Relaxed structures from a DFT study of an interstitial O2 molecule in amorphous In-Ga-Zn oxide (In:Ga:Zn = 2:1:1)

They can include metastable forms and reference structures, such as a clean host or a free molecule. Learned potentials proposed many of the starting structures, and made any amorphous part.

A periodic cell (Ga18In36O101Zn18, charge -2), relaxed in HSE06:
173
Lattice="12.996 0 0 0 12.996 0 0 0 12.996" pbc="T T T"
O 5.644 2.532 0.015
In 0.899 6.66 0.013
O 3.301 1.013 0.099
O 10.36 2.49 0.084
O 3.025 6.295 0.085
O 5.399 8.427 0.112
O 12.264 10.284 0.231
Zn 4.167 11.633 0.159
In 10.477 6.529 0.428
In 7.427 8.644 0.429
O 11.031 12.844 0.428
O 8.429 12.684 0.509
O 5.598 12.854 0.81
In 12.082 3.644 0.941
In 4.847 6.717 1.119
Ga 9.727 0.909 1.236
Zn 8.73 3.91 1.274
O 8.952 7.603 1.284
O 1.408 10.501 1.324
Zn 5.89 3.938 1.365
Zn 2.546 4.416 1.416
O 0.649 5.086 1.533
Ga 2.629 9.072 1.479
O 8.182 2.066 1.556
O 10.44 4.799 1.788
O 1.116 7.922 1.799
Zn 7.064 12.004 1.802
O 1.188 0.383 1.938
In 4.309 1.224 1.924
O 7.205 10.127 1.903
O 3.903 10.703 1.926
O 11.532 7.467 2.07
In 12.734 9.655 2.337
O 4.206 5.196 2.422
O 6.454 7.502 2.363
O 7.348 4.583 2.539
O 3.833 8.092 2.494
O 2.805 2.847 2.594
In 5.44 9.457 2.749
O 10.755 10.28 2.659
O 12.169 2.483 2.756
In 2.227 11.779 2.822
O 5.524 2.561 2.93
In 9.828 8.441 2.906
O 9.918 0.547 3.082
In 0.158 6.535 3.181
In 1.115 1.923 3.395
Ga 7.204 6.201 3.377
In 7.442 1.942 3.5
O 6.829 12.919 3.503
Ga 10.182 5.016 3.591
O 3.451 0.305 3.686
Zn 4.194 3.695 3.771
Zn 10.17 11.659 3.849
Ga 10.848 1.918 3.888
Zn 3.659 6.588 3.886
O 0.839 10.775 3.895
O 8.982 6.369 3.972
O 9.625 3.339 4.188
O 11.753 5.43 4.381
O 1.828 6.132 4.391
O 12.938 8.223 4.521
O 5.916 10.12 4.672
O 9.676 8.863 4.878
Ga 6.802 11.779 4.941
O 6.291 6.536 4.974
O 0.914 3.2 5.089
O 1.084 0.629 5.238
O 3.628 7.921 5.314
O 8.627 11.627 5.279
O 4.143 4.643 5.4
O 11.457 11.416 5.383
Ga 2.976 0.48 5.497
O 7.408 2.387 5.509
O 11.044 1.444 5.633
Zn 8.921 7.147 5.814
In 11.6 9.185 5.751
In 0.544 11.614 5.778
In 2.047 4.676 5.902
In 1.622 7.891 5.914
In 5.507 8.424 5.911
O 2.786 11.717 6.031
Ga 11.779 5.641 6.224
Zn 12.859 2.09 6.268
In 9.242 3.238 6.346
Zn 8.902 10.056 6.335
O 5.796 12.512 6.319
Zn 10.411 12.752 6.413
In 6.005 5.106 6.471
O 10.723 7.081 6.613
O 7.585 8.556 6.601
O 3.816 1.576 6.726
O 0.472 6.099 6.731
In 5.957 1.603 6.759
O 0.64 9.624 6.769
O 8.163 5.041 6.87
O 11.159 4.113 6.984
In 4.275 11.452 7.405
O 10.516 9.72 7.457
O 4.658 9.391 7.617
O 5.554 3.553 7.78
O 2.252 4.451 7.933
O 5.839 6.78 7.888
O 2.275 7.496 8.006
O 12.783 12.02 8.008
O 9.625 12.405 8.076
O 12.732 1.981 8.167
O 9.625 2.453 8.188
Ga 7.221 7.972 8.296
Zn 10.576 7.943 8.382
O 7.116 1.392 8.48
In 3.609 3.104 8.617
In 1.092 10.433 8.649
Ga 11.328 3.157 8.716
Zn 8.598 5.265 8.783
In 0.974 6.02 8.806
Ga 3.6 8.43 8.81
O 2.439 12.196 8.794
O 8.776 7.213 8.979
In 0.919 0.598 9.145
In 10.986 11.164 9.068
O 5.157 11.707 9.25
In 8.988 0.864 9.447
O 12.085 7.118 9.454
Zn 5.872 0.404 9.572
Zn 6.668 3.059 9.595
O 12.545 4.413 9.621
Zn 5.368 5.963 9.597
O 7.31 9.238 9.569
O 2.661 9.688 9.803
O 4.944 2.018 10.003
O 2.175 2.221 10.026
O 9.963 4.672 10.024
O 10.221 9.356 10.014
O 7.03 4.95 10.068
O 4.182 4.611 10.24
O 12.717 10.185 10.203
O 4.42 7.615 10.293
O 10.846 2.292 10.416
Zn 3.443 11.476 10.355
Ga 11.378 5.752 10.567
Ga 8.754 8.373 10.653
In 6.686 10.818 10.652
O 10.24 12.468 10.694
O 1.499 5.659 10.863
O 7.211 12.782 10.883
O 8.106 2.272 11.026
In 0.883 3.56 11.023
Ga 11.709 8.64 10.95
O 0.293 0.126 11.085
Ga 9.583 3.356 11.405
Ga 3.202 5.374 11.532
O 10.389 7.254 11.466
O 4.884 10.563 11.614
In 3.982 2.413 11.749
O 7.606 7.35 11.695
Ga 4.288 8.799 11.719
In 11.533 0.948 11.766
Ga 7.317 5.56 11.826
O 0.225 8.144 11.852
O 8.247 9.975 11.947
In 1.067 10.104 12.06
O 2.435 11.727 12.051
O 11.984 5.309 12.361
O 2.634 3.792 12.455
O 8.825 4.743 12.519
In 9.771 11.38 12.45
In 7.061 1.074 12.599
O 0.148 2.383 12.598
O 2.731 8.907 12.63
O 11.104 9.765 12.576
In 1.351 0.444 12.873
O 5.86 5.328 12.907
